Relaxed structures: Ca2In2S5

A second layer was laid on a sheet of Ca2In2S5, in different stackings. The atoms and the in-plane lattice relaxed, and the threefold axis kept the layers from sliding.

A sheet of Ca2In2S5, relaxed in HSE06+D3 (VASP):
9
Lattice="4.0083 0 0 -2.0042 3.4713 0 0 0 26.2457" pbc="T T F"
S 2.004 1.157 6.548
In 0 2.314 7.595
S 0 2.314 9.955
Ca 2.004 1.157 11.468
S 0 0 13.123
Ca 0 2.314 14.777
S 2.004 1.157 16.291
In 2.004 1.157 18.651
S 0 2.314 19.698

A sheet of Ca2In2S5, relaxed in rVV10 (our DFT code):
9
Lattice="4.0483 0 0 -2.0242 3.506 0 0 0 26.2457" pbc="T T F"
S 2.024 1.169 6.471
In 0 2.337 7.567
S 0 2.337 9.971
Ca 2.024 1.169 11.468
S 0 0 13.123
Ca 0 2.337 14.777
S 2.024 1.169 16.275
In 2.024 1.169 18.678
S 0 2.337 19.774

A sheet of Ca2In2S5, relaxed in r2SCAN+D3(BJ) (our DFT code):
9
Lattice="4.0009 0 0 -2.0005 3.4649 0 0 0 26.2457" pbc="T T F"
S 2 1.155 6.544
In 0 2.31 7.604
S 0 2.31 9.969
Ca 2 1.155 11.477
S 0 0 13.123
Ca 0 2.31 14.769
S 2 1.155 16.276
In 2 1.155 18.642
S 0 2.31 19.702

A sheet of Ca2In2S5, relaxed in r2SCAN+rVV10 (our DFT code):
9
Lattice="4.0019 0 0 -2.001 3.4658 0 0 0 26.2457" pbc="T T F"
S 2.001 1.155 6.535
In 0 2.311 7.596
S 0 2.311 9.963
Ca 2.001 1.155 11.473
S 0 0 13.123
Ca 0 2.311 14.773
S 2.001 1.155 16.283
In 2.001 1.155 18.65
S 0 2.311 19.71

A sheet of Ca2In2S5, two layers, parallel, S over In, relaxed in HSE06+D3 (VASP):
18
Lattice="4.0103 0 0 -2.0051 3.473 0 0 0 42.6058" pbc="T T F"
S 2.005 1.158 6.585
In 0 2.315 7.631
S 0 2.315 9.991
Ca 2.005 1.158 11.503
S 0 0 13.157
Ca 0 2.315 14.81
S 2.005 1.158 16.321
In 2.005 1.158 18.681
S 0 2.315 19.717
S 2.005 1.158 22.889
In 0 2.315 23.925
S 0 2.315 26.284
Ca 2.005 1.158 27.796
S 0 0 29.449
Ca 0 2.315 31.102
S 2.005 1.158 32.615
In 2.005 1.158 34.975
S 0 2.315 36.021

A sheet of Ca2In2S5, two layers, parallel, S over In, relaxed in rVV10 (our DFT code):
18
Lattice="4.0566 0 0 -2.0283 3.5131 0 0 0 42.6058" pbc="T T F"
S 2.028 1.171 6.61
In 0 2.342 7.701
S 0 2.342 10.105
Ca 2.028 1.171 11.596
S 0 0 13.246
Ca 0 2.342 14.895
S 2.028 1.171 16.383
In 2.028 1.171 18.786
S 0 2.342 19.865
S 2.028 1.171 22.741
In 0 2.342 23.82
S 0 2.342 26.223
Ca 2.028 1.171 27.711
S 0 0 29.36
Ca 0 2.342 31.01
S 2.028 1.171 32.501
In 2.028 1.171 34.905
S 0 2.342 35.996

A sheet of Ca2In2S5, two layers, parallel, S over In, relaxed in r2SCAN+D3(BJ) (our DFT code):
18
Lattice="4.0054 0 0 -2.0027 3.4688 0 0 0 42.6058" pbc="T T F"
S 2.003 1.156 6.679
In 0 2.313 7.736
S 0 2.313 10.101
Ca 2.003 1.156 11.607
S 0 0 13.252
Ca 0 2.313 14.897
S 2.003 1.156 16.402
In 2.003 1.156 18.767
S 0 2.313 19.811
S 2.003 1.156 22.795
In 0 2.313 23.838
S 0 2.313 26.204
Ca 2.003 1.156 27.708
S 0 0 29.354
Ca 0 2.313 30.999
S 2.003 1.156 32.504
In 2.003 1.156 34.87
S 0 2.313 35.927

A sheet of Ca2In2S5, two layers, parallel, S over In, relaxed in r2SCAN+rVV10 (our DFT code):
18
Lattice="4.0078 0 0 -2.0039 3.4709 0 0 0 42.6058" pbc="T T F"
S 2.004 1.157 6.673
In 0 2.314 7.73
S 0 2.314 10.098
Ca 2.004 1.157 11.605
S 0 0 13.253
Ca 0 2.314 14.901
S 2.004 1.157 16.408
In 2.004 1.157 18.776
S 0 2.314 19.822
S 2.004 1.157 22.784
In 0 2.314 23.83
S 0 2.314 26.198
Ca 2.004 1.157 27.704
S 0 0 29.353
Ca 0 2.314 31.001
S 2.004 1.157 32.508
In 2.004 1.157 34.875
S 0 2.314 35.932

A sheet of Ca2In2S5, two layers, parallel, S over S, relaxed in HSE06+D3 (VASP):
18
Lattice="4.0056 0 0 -2.0028 3.4689 0 0 0 43.3058" pbc="T T F"
S 2.003 1.156 6.586
In 0 2.313 7.634
S 0 2.313 9.994
Ca 2.003 1.156 11.508
S 0 0 13.161
Ca 0 2.313 14.814
S 2.003 1.156 16.325
In 2.003 1.156 18.684
S 0 2.313 19.729
S 0 2.313 23.577
In 0 0 24.621
S 0 0 26.98
Ca 0 2.313 28.492
S 2.003 1.156 30.145
Ca 0 0 31.798
S 0 2.313 33.312
In 0 2.313 35.672
S 0 0 36.72

A sheet of Ca2In2S5, two layers, parallel, S over S, relaxed in rVV10 (our DFT code):
18
Lattice="4.0484 0 0 -2.0242 3.506 0 0 0 43.3058" pbc="T T F"
S 2.024 1.169 6.534
In 0 2.337 7.63
S 0 2.337 10.034
Ca 2.024 1.169 11.53
S 0 0 13.183
Ca 0 2.337 14.835
S 2.024 1.169 16.33
In 2.024 1.169 18.732
S 0 2.337 19.827
S 0 2.337 23.478
In 0 0 24.573
S 0 0 26.976
Ca 0 2.337 28.471
S 2.024 1.169 30.123
Ca 0 0 31.776
S 0 2.337 33.272
In 0 2.337 35.676
S 0 0 36.771

A sheet of Ca2In2S5, two layers, parallel, S over S, relaxed in r2SCAN+D3(BJ) (our DFT code):
18
Lattice="3.9997 0 0 -1.9998 3.4638 0 0 0 43.3058" pbc="T T F"
S 2 1.155 6.582
In 0 2.309 7.642
S 0 2.309 10.008
Ca 2 1.155 11.515
S 0 0 13.161
Ca 0 2.309 14.808
S 2 1.155 16.314
In 2 1.155 18.679
S 0 2.309 19.737
S 0 2.309 23.569
In 0 0 24.627
S 0 0 26.992
Ca 0 2.309 28.498
S 2 1.155 30.144
Ca 0 0 31.791
S 0 2.309 33.298
In 0 2.309 35.664
S 0 0 36.724

A sheet of Ca2In2S5, two layers, parallel, S over S, relaxed in r2SCAN+rVV10 (our DFT code):
18
Lattice="4.0017 0 0 -2.0009 3.4656 0 0 0 43.3058" pbc="T T F"
S 2.001 1.155 6.568
In 0 2.31 7.629
S 0 2.31 9.996
Ca 2.001 1.155 11.505
S 0 0 13.155
Ca 0 2.31 14.804
S 2.001 1.155 16.312
In 2.001 1.155 18.679
S 0 2.31 19.739
S 0 2.31 23.567
In 0 0 24.627
S 0 0 26.994
Ca 0 2.31 28.502
S 2.001 1.155 30.151
Ca 0 0 31.8
S 0 2.31 33.31
In 0 2.31 35.677
S 0 0 36.737

A sheet of Ca2In2S5, two layers, parallel, S over a deeper S, relaxed in HSE06+D3 (VASP):
18
Lattice="4.0077 0 0 -2.0038 3.4707 0 0 0 42.6058" pbc="T T F"
S 2.004 1.157 6.564
In 0 2.314 7.611
S 0 2.314 9.972
Ca 2.004 1.157 11.486
S 0 0 13.141
Ca 0 2.314 14.796
S 2.004 1.157 16.31
In 2.004 1.157 18.67
S 0 2.314 19.712
S 0 0 22.894
In 2.004 1.157 23.936
S 2.004 1.157 26.296
Ca 0 0 27.81
S 0 2.314 29.465
Ca 2.004 1.157 31.12
S 0 0 32.634
In 0 0 34.995
S 2.004 1.157 36.042

A sheet of Ca2In2S5, two layers, parallel, S over a deeper S, relaxed in rVV10 (our DFT code):
18
Lattice="4.0532 0 0 -2.0266 3.5102 0 0 0 42.6058" pbc="T T F"
S 2.027 1.17 6.619
In 0 2.34 7.713
S 0 2.34 10.116
Ca 2.027 1.17 11.611
S 0 0 13.264
Ca 0 2.34 14.918
S 2.027 1.17 16.412
In 2.027 1.17 18.815
S 0 2.34 19.905
S 0 0 22.701
In 2.027 1.17 23.79
S 2.027 1.17 26.194
Ca 0 0 27.688
S 0 2.34 29.341
Ca 2.027 1.17 30.995
S 0 0 32.49
In 0 0 34.893
S 2.027 1.17 35.987

A sheet of Ca2In2S5, two layers, parallel, S over a deeper S, relaxed in r2SCAN+D3(BJ) (our DFT code):
18
Lattice="4.0031 0 0 -2.0016 3.4668 0 0 0 42.6058" pbc="T T F"
S 2.002 1.156 6.682
In 0 2.311 7.74
S 0 2.311 10.106
Ca 2.002 1.156 11.612
S 0 0 13.258
Ca 0 2.311 14.903
S 2.002 1.156 16.408
In 2.002 1.156 18.773
S 0 2.311 19.825
S 0 0 22.781
In 2.002 1.156 23.833
S 2.002 1.156 26.198
Ca 0 0 27.703
S 0 2.311 29.348
Ca 2.002 1.156 30.994
S 0 0 32.5
In 0 0 34.866
S 2.002 1.156 35.924

A sheet of Ca2In2S5, two layers, parallel, S over a deeper S, relaxed in r2SCAN+rVV10 (our DFT code):
18
Lattice="4.0052 0 0 -2.0026 3.4686 0 0 0 42.6058" pbc="T T F"
S 2.003 1.156 6.681
In 0 2.312 7.739
S 0 2.312 10.106
Ca 2.003 1.156 11.615
S 0 0 13.264
Ca 0 2.312 14.912
S 2.003 1.156 16.42
In 2.003 1.156 18.787
S 0 2.312 19.841
S 0 0 22.765
In 2.003 1.156 23.819
S 2.003 1.156 26.186
Ca 0 0 27.694
S 0 2.312 29.342
Ca 2.003 1.156 30.991
S 0 0 32.5
In 0 0 34.867
S 2.003 1.156 35.925

A sheet of Ca2In2S5, two layers, turned 180°, S over S, relaxed in HSE06+D3 (VASP):
18
Lattice="4.0076 0 0 -2.0038 3.4707 0 0 0 43.3058" pbc="T T F"
S 2.004 1.157 6.586
In 0 2.314 7.633
S 0 2.314 9.993
Ca 2.004 1.157 11.506
S 0 0 13.159
Ca 0 2.314 14.812
S 2.004 1.157 16.322
In 2.004 1.157 18.682
S 0 2.314 19.725
S 0 2.314 23.58
In 2.004 1.157 24.624
S 2.004 1.157 26.984
Ca 0 2.314 28.494
S 0 0 30.147
Ca 2.004 1.157 31.8
S 0 2.314 33.312
In 0 2.314 35.673
S 2.004 1.157 36.72

A sheet of Ca2In2S5, two layers, turned 180°, S over S, relaxed in rVV10 (our DFT code):
18
Lattice="4.0484 0 0 -2.0242 3.506 0 0 0 43.3058" pbc="T T F"
S 2.024 1.169 6.533
In 0 2.337 7.629
S 0 2.337 10.032
Ca 2.024 1.169 11.528
S 0 0 13.181
Ca 0 2.337 14.834
S 2.024 1.169 16.328
In 2.024 1.169 18.731
S 0 2.337 19.826
S 0 2.337 23.48
In 2.024 1.169 24.575
S 2.024 1.169 26.978
Ca 0 2.337 28.472
S 0 0 30.125
Ca 2.024 1.169 31.777
S 0 2.337 33.273
In 0 2.337 35.677
S 2.024 1.169 36.773

A sheet of Ca2In2S5, two layers, turned 180°, S over S, relaxed in r2SCAN+D3(BJ) (our DFT code):
18
Lattice="3.9996 0 0 -1.9998 3.4638 0 0 0 43.3058" pbc="T T F"
S 2 1.155 6.581
In 0 2.309 7.641
S 0 2.309 10.006
Ca 2 1.155 11.514
S 0 0 13.16
Ca 0 2.309 14.806
S 2 1.155 16.313
In 2 1.155 18.678
S 0 2.309 19.736
S 0 2.309 23.57
In 2 1.155 24.628
S 2 1.155 26.993
Ca 0 2.309 28.5
S 0 0 30.146
Ca 2 1.155 31.792
S 0 2.309 33.299
In 0 2.309 35.665
S 2 1.155 36.725

A sheet of Ca2In2S5, two layers, turned 180°, S over S, relaxed in r2SCAN+rVV10 (our DFT code):
18
Lattice="4.0017 0 0 -2.0008 3.4655 0 0 0 43.3058" pbc="T T F"
S 2.001 1.155 6.567
In 0 2.31 7.627
S 0 2.31 9.994
Ca 2.001 1.155 11.504
S 0 0 13.153
Ca 0 2.31 14.802
S 2.001 1.155 16.311
In 2.001 1.155 18.677
S 0 2.31 19.737
S 0 2.31 23.569
In 2.001 1.155 24.628
S 2.001 1.155 26.995
Ca 0 2.31 28.504
S 0 0 30.153
Ca 2.001 1.155 31.802
S 0 2.31 33.312
In 0 2.31 35.679
S 2.001 1.155 36.739
